Relaxed structures from a DFT study of the reaction Cl* + H* → HCl(g) (recombinative desorption) with one atom from each of two neighbouring top atoms that aren't dimerised (GeH-Cl and SnH-H) on otherwise H-covered Ge(001)-2×1

They can include metastable forms and reference structures, such as a clean host or a free molecule. Learned potentials proposed many of the starting structures, and made any amorphous part.

A slab (Ge111H48Sn), relaxed in r2SCAN+rVV10 with the first 64 atoms held:
160
Lattice="16.001 0 0 0 16.001 0 0 0 25" pbc="T T F"
H 2 0.829 6
H 6 0.829 6
H 10.001 0.829 6
H 14.001 0.829 6
H 2 3.171 6
H 6 3.171 6
H 10.001 3.171 6
H 14.001 3.171 6
H 2 4.829 6
H 6 4.829 6
H 10.001 4.829 6
H 14.001 4.829 6
H 2 7.171 6
H 6 7.171 6
H 10.001 7.171 6
H 14.001 7.171 6
H 2 8.83 6
H 6 8.83 6
H 10.001 8.83 6
H 14.001 8.83 6
H 2 11.172 6
H 6 11.172 6
H 10.001 11.172 6
H 14.001 11.172 6
H 2 12.83 6
H 6 12.83 6
H 10.001 12.83 6
H 14.001 12.83 6
H 2 15.172 6
H 6 15.172 6
H 10.001 15.172 6
H 14.001 15.172 6
Ge 2 2 7
Ge 6 2 7
Ge 10.001 2 7
Ge 14.001 2 7
Ge 2 6 7
Ge 6 6 7
Ge 10.001 6 7
Ge 14.001 6 7
Ge 2 10.001 7
Ge 6 10.001 7
Ge 10.001 10.001 7
Ge 14.001 10.001 7
Ge 2 14.001 7
Ge 6 14.001 7
Ge 10.001 14.001 7
Ge 14.001 14.001 7
Ge 0 2 8.414
Ge 4 2 8.414
Ge 8.001 2 8.414
Ge 12.001 2 8.414
Ge 0 6 8.414
Ge 4 6 8.414
Ge 8.001 6 8.414
Ge 12.001 6 8.414
Ge 0 10.001 8.414
Ge 4 10.001 8.414
Ge 8.001 10.001 8.414
Ge 12.001 10.001 8.414
Ge 0 14.001 8.414
Ge 4 14.001 8.414
Ge 8.001 14.001 8.414
Ge 12.001 14.001 8.414
Ge 4.03 0 9.821
Ge 7.965 0 9.819
Ge 12.032 0 9.821
Ge 15.97 0 9.821
Ge 4.03 3.999 9.82
Ge 7.971 4.001 9.823
Ge 12.028 4.001 9.825
Ge 15.972 3.999 9.819
Ge 4.033 8 9.823
Ge 7.975 8.001 9.829
Ge 12.032 8.001 9.825
Ge 15.968 8.001 9.825
Ge 4.031 12.002 9.82
Ge 7.971 12 9.824
Ge 12.028 12 9.825
Ge 15.972 12.003 9.819
Ge 1.999 0 11.148
Ge 9.996 0 11.14
Ge 2.001 4 11.148
Ge 2.001 8 11.148
Ge 2 12.002 11.148
Ge 9.998 4.01 11.16
Ge 10.007 8.001 11.163
Ge 9.998 11.991 11.16
Ge 5.998 0 11.318
Ge 14.003 0 11.317
Ge 5.998 3.997 11.314
Ge 14.005 3.994 11.311
Ge 6.002 8.001 11.322
Ge 13.998 8.001 11.327
Ge 5.998 12.004 11.314
Ge 14.005 12.007 11.312
Ge 1.999 2 12.511
Ge 9.996 1.997 12.506
Ge 2.003 6 12.51
Ge 10.007 6.008 12.538
Ge 2.002 10.001 12.509
Ge 10.006 9.993 12.54
Ge 1.999 14.001 12.512
Ge 9.996 14.004 12.505
Ge 5.997 2 12.779
Ge 14.001 1.997 12.779
Ge 5.998 5.993 12.776
Ge 14.012 5.986 12.774
Ge 5.997 10.008 12.776
Ge 14.012 10.015 12.775
Ge 5.998 14.002 12.778
Ge 14.001 14.004 12.779
Ge 0.117 2 14.071
Ge 3.881 2 14.069
Ge 8.115 1.998 14.067
Ge 11.879 1.978 14.06
Ge 11.912 5.933 14.077
Ge 0.122 5.997 14.069
Ge 3.883 5.999 14.07
Ge 8.104 5.998 14.079
Ge 0.122 10.004 14.069
Ge 3.883 10.003 14.068
Ge 8.104 10.003 14.08
Ge 11.911 10.067 14.078
Ge 0.117 14.002 14.071
Ge 3.882 14.001 14.07
Ge 8.115 14.004 14.065
Ge 11.879 14.023 14.06
Ge 0.753 0.001 15.332
Ge 3.248 0 15.332
Ge 8.748 0 15.331
Ge 11.241 0 15.33
Ge 0.753 3.999 15.333
Ge 3.248 3.999 15.331
Ge 8.751 3.993 15.332
Ge 11.247 3.954 15.328
Ge 0.752 8.001 15.328
Ge 3.249 8.001 15.327
Ge 0.754 12.002 15.332
Ge 3.249 12.001 15.331
Ge 8.75 12.009 15.331
Ge 11.246 12.047 15.328
Ge 8.607 8 15.39
Sn 11.271 8 15.542
H 0.217 0 16.775
H 3.785 0.001 16.773
H 8.21 -0.001 16.772
H 11.783 0.001 16.769
H 0.216 4 16.774
H 3.785 3.999 16.773
H 8.222 3.985 16.777
H 11.785 3.961 16.769
H 0.216 8 16.77
H 3.782 8.003 16.77
H 7.923 7.999 16.768
H 0.218 11.999 16.774
H 3.786 12.001 16.773
H 8.219 12.02 16.776
H 11.783 12.041 16.77
H 11.88 8 17.151
